Relaxed point defects in TmCuW2O8 (P2/c)

Each is one defect in a periodic cell, named by the atoms that it adds and removes. Nearby atoms may have rearranged, and its site needn't be the most stable one. Unless it was free, the lattice is the bulk crystal's, which may come from another functional.

One O vacancy (Cu8O63Tm8W16), relaxed in HSE06:
95
Lattice="0.5577 5.8457 9.8354 -0.5577 5.8457 -9.8354 -9.9564 5.8457 0.0703" pbc="T T T"
O -5.255 9.254 -8.68
Tm -1.582 6.899 -7.383
Cu -9.077 10.425 -7.314
O -0.812 5.071 -6.235
O -5.821 10.953 -6.176
O -7.994 9.246 -5.967
O -8.294 12.491 -5.994
O -3.218 6.565 -5.936
O -5.597 8.138 -5.873
O -0.604 8.118 -5.868
O -3.057 9.192 -5.932
W -1.505 3.927 -5.055
W -6.514 9.801 -4.996
W -4.044 7.66 -4.827
W -8.964 13.561 -4.726
O -9.865 9.37 -3.903
O -4.925 9.371 -3.949
O -2.135 5.017 -3.797
O -7.455 8.201 -3.79
O -7.189 10.868 -3.743
O -4.645 6.558 -3.563
O -9.636 12.402 -3.585
Cu -2.174 7.837 -3.002
Tm -3.798 4.746 -2.422
Cu -6.326 7.072 -2.401
Tm -8.915 10.638 -2.384
Tm -3.968 10.577 -2.421
Cu -6.366 12.944 -2.389
O -8.017 6.574 -1.278
O -3.024 6.646 -1.348
O -8.068 12.449 -1.273
O -3.09 12.399 -1.278
O -0.211 8.387 -1.16
O -0.256 2.394 -1.08
O -5.198 8.324 -1.099
O -0.583 10.998 -1.09
O -0.589 5.034 -1.038
O -5.485 5.06 -1.049
O -2.793 9.431 -0.97
O -5.614 10.949 -1.049
O -2.823 3.534 -0.891
O -7.823 9.415 -0.888
O -7.761 15.28 -0.899
W -8.693 7.72 -0.094
W -3.704 7.764 -0.136
W -3.741 13.548 -0.08
W -8.729 13.62 -0.104
W -1.203 9.845 0.129
W -1.234 3.928 0.189
W -6.174 3.96 0.175
W -6.222 9.811 0.189
O -2.107 8.148 0.93
O -2.135 2.234 0.988
O -7.084 8.115 0.976
O -7.128 13.974 0.977
O -4.363 6.665 1.1
O -4.697 9.306 1.115
O -9.429 12.543 1.133
O -9.66 15.19 1.149
O -9.315 6.609 1.164
O -9.69 9.239 1.205
O -4.409 12.458 1.169
O -1.916 10.949 1.341
O -6.846 5.108 1.366
O -1.936 5.066 1.38
O -6.918 10.937 1.387
Cu -3.605 4.573 2.513
Tm -6.044 6.929 2.499
Tm -1.134 6.915 2.471
Cu -3.592 10.457 2.486
Tm -6.132 12.776 2.493
Cu -8.586 10.405 2.55
O -0.317 5.063 3.601
O -5.253 10.976 3.67
O -2.455 9.254 3.838
O -2.8 6.617 3.857
O -7.432 9.299 3.885
O -7.791 12.441 3.865
O -5.036 8.135 4.023
O -0.063 8.088 3.976
W -0.988 3.914 4.803
W -5.94 9.817 4.847
W -3.446 7.728 5.102
W -8.418 13.54 5.13
O -9.359 9.372 5.948
O -4.332 9.418 5.912
O -1.676 4.946 6.075
O -1.942 8.231 6.053
O -6.921 8.262 6.077
O -6.611 10.896 6.1
O -4.143 6.578 6.277
O -9.114 12.392 6.304
Cu -0.835 7.063 7.43
Tm -8.318 10.559 7.455
O -4.671 8.25 8.792

One O vacancy (Cu8O63Tm8W16, charge -1, atomic moments summing to 1 μB), loosely relaxed in HSE06:
95
Lattice="0.5577 5.8457 9.8354 -0.5577 5.8457 -9.8354 -9.9564 5.8457 0.0703" pbc="T T T"
O -5.266 9.271 -8.702
Tm -1.602 6.943 -7.374
Cu -9.082 10.473 -7.308
O -0.82 5.085 -6.234
O -5.825 10.969 -6.198
O -3.092 9.137 -6.058
O -3.244 6.526 -5.962
O -7.997 9.262 -5.977
O -8.305 12.477 -5.982
O -5.614 8.14 -5.889
O -0.576 8.108 -5.892
W -1.506 3.94 -5.056
W -6.508 9.811 -5.018
W -4.021 7.697 -4.877
W -8.967 13.594 -4.73
O -4.921 9.389 -3.976
O -9.853 9.395 -3.905
O -2.119 5.038 -3.783
O -7.449 8.213 -3.796
O -7.181 10.878 -3.757
O -9.676 12.457 -3.563
O -4.588 6.63 -3.548
Cu -1.973 7.641 -3.118
Tm -3.801 4.788 -2.428
Cu -6.302 7.107 -2.419
Tm -3.982 10.535 -2.387
Tm -8.901 10.678 -2.398
Cu -6.364 12.969 -2.402
O -8.009 6.593 -1.294
O -3.008 6.645 -1.316
O -3.111 12.387 -1.272
O -8.059 12.467 -1.28
O -0.276 2.373 -1.107
O -0.593 5.025 -1.074
O -5.499 5.067 -1.066
O -5.164 8.35 -1.095
O -0.235 8.362 -1.142
O -0.569 10.974 -1.059
O -5.634 10.959 -1.021
O -2.841 3.529 -0.925
O -7.835 9.423 -0.896
O -2.804 9.443 -0.902
O -7.778 15.293 -0.909
W -8.711 7.721 -0.111
W -3.68 7.762 -0.105
W -3.761 13.55 -0.093
W -8.736 13.628 -0.105
W -1.242 3.915 0.149
W -6.19 3.975 0.166
W -6.239 9.811 0.21
W -1.202 9.834 0.165
O -2.149 2.23 0.956
O -7.1 8.113 0.962
O -2.095 8.121 0.975
O -7.126 13.986 0.974
O -4.391 6.675 1.113
O -9.413 12.534 1.124
O -9.333 6.618 1.153
O -9.706 9.236 1.171
O -4.723 9.309 1.15
O -4.432 12.471 1.166
O -9.638 15.184 1.156
O -1.957 5.056 1.325
O -6.853 5.128 1.355
O -6.958 10.917 1.412
O -1.906 10.95 1.366
Cu -3.597 4.553 2.501
Tm -1.066 6.768 2.534
Tm -6.069 6.969 2.517
Cu -3.589 10.464 2.505
Tm -6.154 12.767 2.49
Cu -8.642 10.409 2.642
O -0.351 5.008 3.627
O -5.256 10.984 3.674
O -7.371 9.256 3.839
O -2.787 6.618 3.879
O -2.469 9.281 3.874
O -7.804 12.458 3.864
O -5.004 8.13 4.034
O -0.069 8.106 3.982
W -5.923 9.806 4.848
W -1.103 3.822 4.898
W -3.427 7.723 5.122
W -8.419 13.559 5.134
O -9.268 9.4 5.901
O -4.315 9.426 5.922
O -1.921 8.235 6.064
O -6.885 8.252 6.056
O -6.609 10.889 6.09
O -1.648 4.916 6.212
O -4.126 6.57 6.295
O -9.107 12.416 6.311
Cu -0.853 7.028 7.415
Tm -8.338 10.572 7.427
O -4.691 8.253 8.784

One O vacancy (Cu8O63Tm8W16, charge -2), loosely relaxed in HSE06:
95
Lattice="0.5577 5.8457 9.8354 -0.5577 5.8457 -9.8354 -9.9564 5.8457 0.0703" pbc="T T T"
O -5.278 9.28 -8.716
Tm -1.602 6.987 -7.406
Cu -9.092 10.487 -7.29
O -0.84 5.097 -6.244
O -3.126 9.261 -6.15
O -5.851 10.953 -6.217
O -3.201 6.633 -5.966
O -8.001 9.236 -5.99
O -8.325 12.453 -5.984
O -0.59 8.064 -5.86
O -5.622 8.116 -5.833
W -1.507 3.933 -5.073
W -6.47 9.739 -5.06
W -1.701 9.538 -4.873
W -3.788 7.856 -4.814
W -8.946 13.581 -4.712
O -4.851 9.425 -3.971
O -9.846 9.39 -3.927
O -2.113 5 -3.778
O -7.471 8.19 -3.788
O -7.126 10.801 -3.76
O -2.247 10.689 -3.631
O -4.615 6.699 -3.542
O -9.643 12.431 -3.548
Cu -1.867 7.601 -3.059
Tm -3.869 4.956 -2.497
Cu -6.275 7.109 -2.455
Tm -8.846 10.647 -2.435
Cu -6.364 12.934 -2.394
Tm -4.003 10.553 -2.346
O -7.989 6.614 -1.312
O -3.01 6.664 -1.256
O -3.117 12.403 -1.288
O -8.07 12.459 -1.276
O -0.272 2.36 -1.141
O -0.564 5.01 -1.133
O -5.523 5.063 -1.06
O -0.255 8.346 -1.122
O -5.164 8.378 -1.053
O -0.579 10.964 -1.057
O -5.289 14.09 -1.051
O -2.874 3.557 -0.972
O -5.653 10.979 -0.987
O -7.832 9.427 -0.882
O -2.817 9.465 -0.864
O -7.801 15.288 -0.91
W -8.714 7.731 -0.124
W -3.684 7.785 -0.054
W -8.742 13.617 -0.094
W -3.78 13.575 -0.119
W -1.266 3.926 0.083
W -6.214 3.974 0.167
W -6.246 9.818 0.245
W -1.2 9.832 0.186
O -2.161 2.249 0.913
O -7.111 8.119 0.974
O -2.094 8.135 1.008
O -7.134 13.982 0.983
O -9.326 6.614 1.134
O -9.745 9.221 1.146
O -9.422 12.527 1.13
O -1.963 5.085 1.238
O -4.407 6.686 1.153
O -4.732 9.33 1.193
O -4.432 12.493 1.151
O -9.63 15.192 1.161
O -6.873 5.13 1.357
O -6.971 10.919 1.444
O -1.899 10.97 1.375
Cu -3.62 4.599 2.46
Tm -6.096 6.968 2.538
Cu -3.574 10.508 2.52
Tm -6.112 12.802 2.537
Tm -1.044 6.657 2.58
Cu -8.666 10.399 2.681
O -0.4 4.935 3.632
O -5.251 10.974 3.669
O -7.354 9.22 3.824
O -2.806 6.62 3.864
O -2.485 9.292 3.876
O -7.807 12.443 3.859
O -4.999 8.121 4.028
O -0.073 8.099 3.964
W -5.907 9.79 4.835
W -3.421 7.717 5.124
W -8.426 13.553 5.124
O -9.219 9.384 5.898
O -4.308 9.421 5.917
O -6.849 8.207 6.045
O -1.892 8.192 6.027
O -6.629 10.847 6.077
O -4.123 6.569 6.301
O -9.127 12.408 6.3
Cu -0.86 7.012 7.405
Tm -8.348 10.588 7.424

One O vacancy (Cu8O63Tm8W16, charge -3, atomic moments summing to 0.9 μB), loosely relaxed in HSE06:
95
Lattice="0.5577 5.8457 9.8354 -0.5577 5.8457 -9.8354 -9.9564 5.8457 0.0703" pbc="T T T"
O -5.293 9.248 -8.714
Tm -1.634 6.976 -7.377
Cu -9.093 10.525 -7.31
O -0.836 5.097 -6.253
O -5.872 10.998 -6.223
O -3.182 9.395 -6.1
O -3.233 6.692 -5.998
O -8.05 9.297 -5.967
O -8.331 12.496 -6.026
O -5.653 8.183 -5.85
O -0.605 8.068 -5.841
W -1.516 3.945 -5.075
W -6.496 9.785 -5.066
W -3.777 7.971 -4.799
W -1.727 9.516 -4.834
W -8.959 13.582 -4.711
O -9.874 9.396 -3.919
O -4.932 9.463 -3.937
O -2.12 5.017 -3.795
O -7.502 8.263 -3.765
O -7.134 10.878 -3.769
O -9.586 12.39 -3.573
O -4.592 6.717 -3.547
Cu -2.027 7.788 -2.879
Tm -3.875 5.004 -2.524
Cu -6.269 7.122 -2.499
Tm -3.883 10.532 -2.416
Tm -8.827 10.612 -2.446
Cu -6.363 12.884 -2.44
O -7.984 6.603 -1.311
O -8.049 12.433 -1.27
O -3.093 12.399 -1.302
O -0.277 2.328 -1.16
O -0.552 4.979 -1.155
O -2.991 6.663 -1.238
O -5.521 5.016 -1.068
O -0.284 8.28 -1.091
O -0.58 10.899 -1.056
O -5.3 14.045 -1.052
O -2.883 3.549 -0.981
O -5.196 8.266 -0.986
O -5.568 10.882 -1
O -7.822 9.408 -0.882
O -7.821 15.267 -0.91
O -2.841 9.436 -0.831
W -8.73 7.707 -0.12
W -8.744 13.587 -0.097
W -3.772 13.564 -0.142
W -3.691 7.747 -0.008
W -1.266 3.9 0.058
W -6.225 3.944 0.164
W -6.237 9.777 0.232
W -1.21 9.795 0.212
O -2.169 2.243 0.918
O -7.144 8.098 0.987
O -2.101 8.121 1.045
O -7.138 13.961 0.99
O -9.355 6.58 1.118
O -9.747 9.192 1.125
O -9.401 12.497 1.137
O -4.411 12.46 1.124
O -1.933 5.078 1.211
O -4.367 6.596 1.191
O -4.756 9.242 1.238
O -9.631 15.164 1.169
O -6.868 5.124 1.339
O -6.943 10.906 1.418
O -1.9 10.956 1.38
Cu -3.63 4.661 2.403
Tm -6.078 6.995 2.528
Tm -6.051 12.802 2.528
Tm -1.014 6.611 2.601
Cu -3.567 10.556 2.555
Cu -8.664 10.388 2.672
O -0.365 4.932 3.628
O -5.255 10.981 3.671
O -2.804 6.649 3.849
O -7.36 9.251 3.832
O -7.762 12.496 3.845
O -2.497 9.313 3.877
O -5.005 8.132 4.033
O -0.08 8.102 3.962
W -5.911 9.794 4.842
W -3.419 7.734 5.119
W -8.424 13.584 5.105
O -9.222 9.354 5.94
O -4.306 9.427 5.924
O -6.845 8.217 6.035
O -1.891 8.21 6.019
O -6.614 10.863 6.09
O -1.59 4.993 6.195
O -4.102 6.571 6.29
O -9.081 12.412 6.282
Cu -0.853 6.939 7.322
Tm -8.341 10.596 7.416

One O vacancy (Cu8O63Tm8W16, charge -4), loosely relaxed in HSE06:
95
Lattice="0.5577 5.8457 9.8354 -0.5577 5.8457 -9.8354 -9.9564 5.8457 0.0703" pbc="T T T"
O -5.29 9.253 -8.728
Tm -1.696 6.982 -7.328
Cu -9.104 10.564 -7.32
O -0.846 5.104 -6.245
O -5.881 11.026 -6.231
O -3.192 9.447 -6.098
O -3.313 6.708 -6.043
O -8.094 9.337 -5.955
O -8.332 12.478 -6.044
O -5.688 8.228 -5.883
O -0.586 8.062 -5.847
W -1.525 3.95 -5.068
W -6.513 9.805 -5.085
W -3.749 8.046 -4.77
W -1.758 9.466 -4.802
W -8.962 13.563 -4.723
O -9.888 9.394 -3.91
O -4.981 9.465 -3.936
O -2.123 5.024 -3.788
O -7.507 8.286 -3.768
O -7.142 10.902 -3.773
O -9.584 12.368 -3.579
O -4.563 6.743 -3.525
Cu -2.043 7.774 -2.848
Tm -3.883 5.028 -2.531
Cu -6.267 7.131 -2.515
Tm -3.786 10.483 -2.494
Tm -8.817 10.6 -2.456
Cu -6.354 12.828 -2.457
O -7.992 6.596 -1.306
O -8.044 12.427 -1.267
O -3.087 12.393 -1.313
O -0.282 2.319 -1.174
O -0.553 4.978 -1.176
O -2.983 6.652 -1.208
O -5.525 5.011 -1.077
O -0.287 8.272 -1.075
O -5.302 14.038 -1.065
O -2.883 3.547 -0.995
O -5.203 8.228 -0.962
O -5.526 10.844 -1.023
O -0.583 10.89 -1.024
O -7.813 9.4 -0.894
O -7.83 15.266 -0.912
O -2.847 9.43 -0.8
W -3.766 13.56 -0.167
W -8.74 7.7 -0.115
W -8.739 13.583 -0.095
W -1.262 3.897 0.042
W -3.69 7.741 0.016
W -6.226 3.943 0.159
W -6.223 9.77 0.209
W -1.217 9.786 0.241
O -2.165 2.246 0.905
O -7.156 8.095 0.983
O -7.13 13.96 0.99
O -9.382 6.592 1.125
O -2.099 8.116 1.066
O -9.734 9.21 1.098
O -9.394 12.494 1.139
O -4.406 12.456 1.099
O -1.921 5.076 1.198
O -4.361 6.582 1.214
O -9.628 15.16 1.186
O -6.869 5.13 1.325
O -4.762 9.226 1.253
O -6.933 10.901 1.396
O -1.906 10.95 1.402
Cu -3.629 4.682 2.381
Tm -6.08 7.019 2.529
Tm -6.019 12.791 2.521
Tm -0.989 6.575 2.622
Cu -3.569 10.617 2.61
Cu -8.656 10.388 2.692
O -0.338 4.935 3.645
O -5.285 10.973 3.69
O -2.793 6.66 3.843
O -7.354 9.228 3.828
O -7.752 12.526 3.82
O -2.508 9.325 3.885
O -4.997 8.133 4.036
O -0.089 8.109 3.965
W -5.922 9.777 4.866
W -3.414 7.732 5.117
W -8.42 13.602 5.087
O -4.309 9.425 5.933
O -6.833 8.194 6.023
O -1.891 8.219 6.021
O -9.227 9.304 5.968
O -6.633 10.845 6.109
O -1.499 5.059 6.226
O -4.086 6.555 6.278
O -9.039 12.416 6.268
Cu -0.841 6.906 7.283
Tm -8.384 10.592 7.416

One interstitial H atom (Cu8HO64Tm8W16, charge +1), loosely relaxed in r2SCAN:
97
Lattice="0.5577 5.8457 9.8354 -0.5577 5.8457 -9.8354 -9.9564 5.8457 0.0703" pbc="T T T"
Tm -1.648 6.913 -7.377
Cu -9.153 10.458 -7.33
O -0.829 5.087 -6.263
O -5.779 10.906 -6.227
O -3.331 6.59 -5.967
O -8.028 9.306 -5.974
O -8.333 12.471 -5.951
O -3.035 9.23 -5.948
O -5.633 8.072 -5.824
O -0.655 8.109 -5.832
W -1.538 3.969 -5.039
W -6.525 9.818 -4.998
W -4.075 7.731 -4.81
W -8.993 13.579 -4.702
O -9.894 9.432 -3.9
O -4.9 9.428 -3.939
O -2.191 5.091 -3.789
O -7.15 10.971 -3.778
O -2.468 8.235 -3.68
O -7.483 8.286 -3.739
O -4.702 6.631 -3.541
O -9.661 12.419 -3.503
H -2.556 8.542 -2.737
Tm -3.894 4.735 -2.43
Cu -6.37 7.061 -2.425
Tm -8.806 10.573 -2.399
Tm -3.953 10.744 -2.437
Cu -6.383 12.991 -2.421
Cu -1.249 6.717 -2.258
O -8.011 6.597 -1.283
O -3.041 6.562 -1.319
O -8.002 12.439 -1.285
O -3.026 12.48 -1.317
O -0.584 10.921 -1.154
O -0.274 2.396 -1.094
O -5.579 5.094 -1.068
O -0.557 5.066 -1.103
O -5.281 8.232 -1.087
O -0.272 8.225 -1.135
O -2.821 9.362 -1.106
O -5.609 10.935 -1.06
O -2.829 3.584 -0.92
O -7.822 9.397 -0.88
O -7.82 15.264 -0.898
W -8.717 7.718 -0.067
W -3.767 7.714 -0.134
W -8.719 13.575 -0.089
W -3.744 13.601 -0.097
W -1.247 9.8 0.084
W -6.218 3.967 0.182
W -1.23 3.955 0.164
W -6.218 9.791 0.189
O -2.163 8.137 0.91
O -2.139 2.282 0.983
O -7.107 8.105 1.013
O -7.118 13.967 0.992
O -4.7 3.459 1.148
O -4.406 6.614 1.129
O -4.668 9.307 1.101
O -4.4 12.472 1.143
O -9.708 15.15 1.144
O -9.369 6.591 1.178
O -9.683 9.272 1.206
O -9.38 12.472 1.173
O -1.973 10.931 1.288
O -6.944 5.078 1.399
O -1.946 5.095 1.365
O -6.942 10.912 1.4
Tm -1.127 6.974 2.445
Cu -3.585 4.653 2.481
Tm -6.095 6.894 2.51
Cu -8.597 10.459 2.507
Cu -3.587 10.486 2.453
Tm -6.128 12.737 2.473
O -0.282 5.123 3.575
O -5.229 10.936 3.584
O -2.805 6.612 3.819
O -2.484 9.288 3.802
O -7.491 9.31 3.859
O -7.778 12.463 3.881
O -5.066 8.132 3.981
O -0.075 8.125 3.971
W -0.947 3.989 4.788
W -5.965 9.823 4.796
W -3.45 7.762 5.048
W -8.436 13.588 5.117
O -9.331 9.444 5.933
O -4.356 9.442 5.868
O -1.66 5.063 6.033
O -1.945 8.263 6.04
O -6.586 10.965 6.045
O -6.929 8.288 6.089
O -4.194 6.663 6.273
O -9.146 12.462 6.326
Cu -0.823 7.091 7.399
Tm -8.257 10.622 7.424
O -4.688 8.275 8.751

One interstitial H atom (Cu8HO64Tm8W16, charge -1), loosely relaxed in r2SCAN:
97
Lattice="0.5577 5.8457 9.8354 -0.5577 5.8457 -9.8354 -9.9564 5.8457 0.0703" pbc="T T T"
O -5.259 9.259 -8.678
Tm -1.689 6.945 -7.348
Cu -9.07 10.577 -7.331
O -0.822 5.079 -6.279
O -5.795 10.918 -6.253
O -3.383 6.555 -6.011
O -3.027 9.208 -6.027
O -8.045 9.288 -6.041
O -8.194 12.53 -6.043
O -5.631 8.084 -5.861
O -0.604 8.11 -5.879
W -1.549 3.933 -5.092
W -6.535 9.78 -5.07
W -4.017 7.705 -4.771
W -8.934 13.572 -4.793
O -4.912 9.402 -4.008
O -9.895 9.401 -3.945
O -2.174 5.079 -3.841
O -7.503 8.216 -3.819
O -2.492 8.165 -3.798
O -7.182 10.874 -3.793
O -9.664 12.436 -3.587
O -4.737 6.613 -3.526
Tm -3.815 4.807 -2.431
Cu -1.387 7.127 -2.41
Cu -6.322 7.179 -2.374
Tm -8.902 10.632 -2.443
Tm -4.042 10.487 -2.349
Cu -6.461 12.899 -2.329
O -7.969 6.624 -1.295
O -3.076 12.391 -1.312
O -3.103 6.653 -1.218
O -0.265 8.351 -1.157
O -5.156 8.622 -1.227
O -0.597 11.035 -1.177
O -8.117 12.451 -1.245
O -0.257 2.406 -1.134
O -5.519 5.033 -1.079
O -0.648 5.092 -1.148
O -5.666 11.138 -1.014
O -5.274 14.058 -1.046
O -2.857 3.54 -0.935
O -7.828 9.454 -0.935
O -2.822 9.467 -0.891
O -7.789 15.27 -0.912
W -8.701 7.725 -0.063
W -3.75 13.541 -0.113
W -3.72 7.824 0.001
W -8.78 13.618 -0.033
W -1.214 3.906 0.098
W -6.246 9.846 0.116
W -1.194 9.918 0.127
W -6.2 3.94 0.162
H -5.215 7.013 0.172
O -2.116 2.234 0.932
O -1.998 8.269 0.938
O -7.121 8.138 0.966
O -7.146 13.96 1.003
O -9.591 15.302 1.097
O -9.387 6.609 1.167
O -9.642 9.291 1.153
O -4.762 9.257 1.184
O -4.388 12.44 1.164
O -9.531 12.572 1.206
O -1.902 4.963 1.372
O -6.837 5.143 1.351
O -6.967 10.916 1.398
O -1.955 11 1.353
O -3.715 6.794 1.665
Tm -5.798 6.957 2.34
Cu -3.593 4.55 2.465
Tm -1.429 6.87 2.472
Cu -8.622 10.518 2.54
Cu -3.602 10.482 2.489
Tm -6.11 12.738 2.481
O -0.321 5.089 3.624
O -5.245 10.928 3.62
O -2.508 9.232 3.815
O -7.814 12.436 3.822
O -0.143 8.075 3.946
O -7.485 9.342 3.883
O -2.777 6.523 4.123
O -5.046 8.108 4.068
W -0.991 3.939 4.834
W -5.958 9.811 4.841
W -8.475 13.546 5.075
W -3.495 7.718 5.229
O -9.334 9.41 5.927
O -4.363 9.457 5.96
O -1.719 4.965 6.107
O -6.921 8.266 6.096
O -1.965 8.28 6.134
O -6.623 10.948 6.063
O -9.165 12.415 6.291
O -4.24 6.6 6.411
Cu -0.856 6.966 7.398
Tm -8.289 10.59 7.428

One interstitial H atom (Cu8HO64Tm8W16, charge -3), loosely relaxed in r2SCAN:
97
Lattice="0.5577 5.8457 9.8354 -0.5577 5.8457 -9.8354 -9.9564 5.8457 0.0703" pbc="T T T"
O -5.254 9.233 -8.672
Tm -1.638 6.95 -7.396
Cu -9.062 10.614 -7.382
O -0.808 5.083 -6.298
O -5.788 10.918 -6.25
O -3.361 6.587 -6.048
O -3.035 9.242 -6.016
O -8.045 9.3 -6.046
O -8.188 12.541 -6.044
O -5.636 8.092 -5.861
O -0.603 8.115 -5.879
W -1.539 3.931 -5.114
W -6.533 9.778 -5.068
W -3.991 7.725 -4.79
W -8.932 13.581 -4.788
O -9.889 9.41 -3.952
O -4.901 9.41 -4.003
O -2.186 5.076 -3.88
O -7.498 8.218 -3.818
O -2.464 8.152 -3.803
O -7.191 10.871 -3.792
O -9.664 12.435 -3.598
O -4.737 6.639 -3.543
Tm -3.78 4.888 -2.408
Cu -6.307 7.169 -2.362
Tm -8.912 10.64 -2.42
Cu -1.42 7.068 -2.348
Tm -4.072 10.489 -2.311
Cu -6.473 12.858 -2.299
O -7.963 6.629 -1.308
O -3.065 12.377 -1.316
O -0.702 5.111 -1.213
O -3.124 6.649 -1.206
O -0.259 8.354 -1.17
O -5.185 8.632 -1.196
O -0.577 11.041 -1.18
O -8.146 12.449 -1.243
O -0.269 2.412 -1.144
O -5.549 4.996 -1.14
O -5.702 11.163 -1.039
O -5.297 14.033 -1.027
O -2.888 3.521 -0.946
O -7.85 9.455 -0.93
O -2.804 9.455 -0.92
O -7.798 15.258 -0.906
W -8.694 7.737 -0.074
W -3.76 13.517 -0.106
W -8.796 13.623 -0.014
W -6.186 3.914 0.142
W -1.228 3.887 0.056
W -3.773 7.841 0.053
W -6.265 9.864 0.149
W -1.204 9.896 0.103
H -5.209 6.904 0.175
O -2.135 2.224 0.928
O -1.977 8.252 0.921
O -7.12 8.158 0.978
O -7.148 13.961 1.012
O -9.597 15.28 1.092
O -9.336 6.576 1.182
O -9.669 9.244 1.162
O -4.755 9.299 1.186
O -4.39 12.399 1.178
O -9.525 12.554 1.232
O -1.886 4.974 1.347
O -6.812 5.132 1.342
O -1.944 10.999 1.342
O -6.997 10.944 1.418
O -3.716 6.822 1.734
Tm -5.808 6.94 2.328
Cu -3.575 4.569 2.443
Tm -1.444 6.854 2.454
Cu -8.654 10.528 2.531
Cu -3.582 10.523 2.497
Tm -6.101 12.75 2.476
O -0.32 5.093 3.644
O -5.238 10.936 3.628
O -2.503 9.231 3.798
O -7.797 12.447 3.829
O -0.139 8.067 3.94
O -7.482 9.357 3.886
O -2.762 6.534 4.144
O -5.048 8.11 4.073
W -5.948 9.811 4.845
W -0.992 3.94 4.853
W -8.473 13.554 5.077
W -3.489 7.732 5.242
O -9.321 9.419 5.933
O -4.343 9.478 5.963
O -1.722 4.96 6.132
O -6.916 8.267 6.107
O -1.948 8.276 6.129
O -6.62 10.946 6.066
O -9.159 12.414 6.29
O -4.242 6.61 6.417
Cu -0.853 6.939 7.396
Tm -8.277 10.588 7.444

One interstitial H atom (Cu8HO64Tm8W16, charge -2, atomic moments summing to 1 μB), loosely relaxed in r2SCAN:
97
Lattice="0.5577 5.8457 9.8354 -0.5577 5.8457 -9.8354 -9.9564 5.8457 0.0703" pbc="T T T"
O -5.251 9.255 -8.679
Tm -1.667 6.939 -7.369
Cu -9.064 10.581 -7.353
O -0.809 5.074 -6.291
O -5.794 10.92 -6.252
O -3.372 6.564 -6.029
O -3.031 9.221 -6.03
O -8.041 9.285 -6.047
O -8.191 12.535 -6.044
O -5.63 8.089 -5.87
O -0.6 8.113 -5.886
W -1.54 3.926 -5.106
W -6.531 9.777 -5.072
W -4.004 7.713 -4.785
W -8.933 13.577 -4.792
O -4.906 9.404 -4.01
O -2.172 5.071 -3.866
O -9.886 9.402 -3.948
O -7.495 8.207 -3.82
O -2.475 8.153 -3.817
O -7.189 10.867 -3.797
O -9.671 12.444 -3.589
O -4.744 6.63 -3.543
Tm -3.779 4.878 -2.407
Cu -1.407 7.113 -2.378
Cu -6.316 7.17 -2.365
Tm -8.906 10.644 -2.435
Tm -4.062 10.479 -2.323
Cu -6.466 12.88 -2.317
O -7.969 6.627 -1.298
O -3.076 12.383 -1.308
O -0.662 5.089 -1.167
O -3.093 6.648 -1.234
O -0.241 8.366 -1.182
O -5.184 8.633 -1.209
O -0.595 11.043 -1.177
O -8.131 12.452 -1.245
O -0.268 2.403 -1.136
O -5.532 5.005 -1.11
O -5.691 11.153 -1.03
O -5.286 14.039 -1.031
O -2.87 3.527 -0.94
O -7.85 9.459 -0.934
O -2.802 9.457 -0.922
O -7.781 15.265 -0.913
W -8.701 7.735 -0.07
W -3.756 13.529 -0.107
W -3.777 7.827 0.039
W -8.783 13.626 -0.028
W -1.226 3.901 0.085
W -6.258 9.859 0.135
W -1.21 9.895 0.111
W -6.191 3.932 0.156
H -5.224 6.917 0.172
O -2.125 2.227 0.933
O -1.971 8.256 0.916
O -7.129 8.155 0.972
O -7.143 13.962 1.008
O -9.585 15.299 1.082
O -9.362 6.605 1.172
O -9.66 9.275 1.16
O -4.77 9.307 1.187
O -4.392 12.426 1.174
O -9.535 12.576 1.209
O -6.827 5.139 1.346
O -1.947 11 1.345
O -1.898 4.973 1.361
O -6.991 10.937 1.408
O -3.714 6.824 1.722
Tm -5.798 6.957 2.329
Cu -3.582 4.565 2.459
Tm -1.443 6.876 2.459
Cu -8.634 10.513 2.548
Cu -3.591 10.5 2.494
Tm -6.114 12.74 2.484
O -0.324 5.093 3.629
O -5.244 10.936 3.633
O -2.502 9.232 3.806
O -7.809 12.433 3.828
O -0.137 8.068 3.942
O -7.478 9.347 3.892
O -2.769 6.53 4.139
O -5.045 8.112 4.075
W -0.994 3.939 4.838
W -5.947 9.813 4.854
W -8.472 13.545 5.08
W -3.49 7.726 5.24
O -9.329 9.416 5.923
O -4.346 9.473 5.969
O -1.729 4.955 6.114
O -6.917 8.259 6.102
O -1.947 8.273 6.13
O -6.627 10.941 6.076
O -9.162 12.411 6.293
O -4.238 6.604 6.417
Cu -0.854 6.95 7.408
Tm -8.297 10.58 7.444
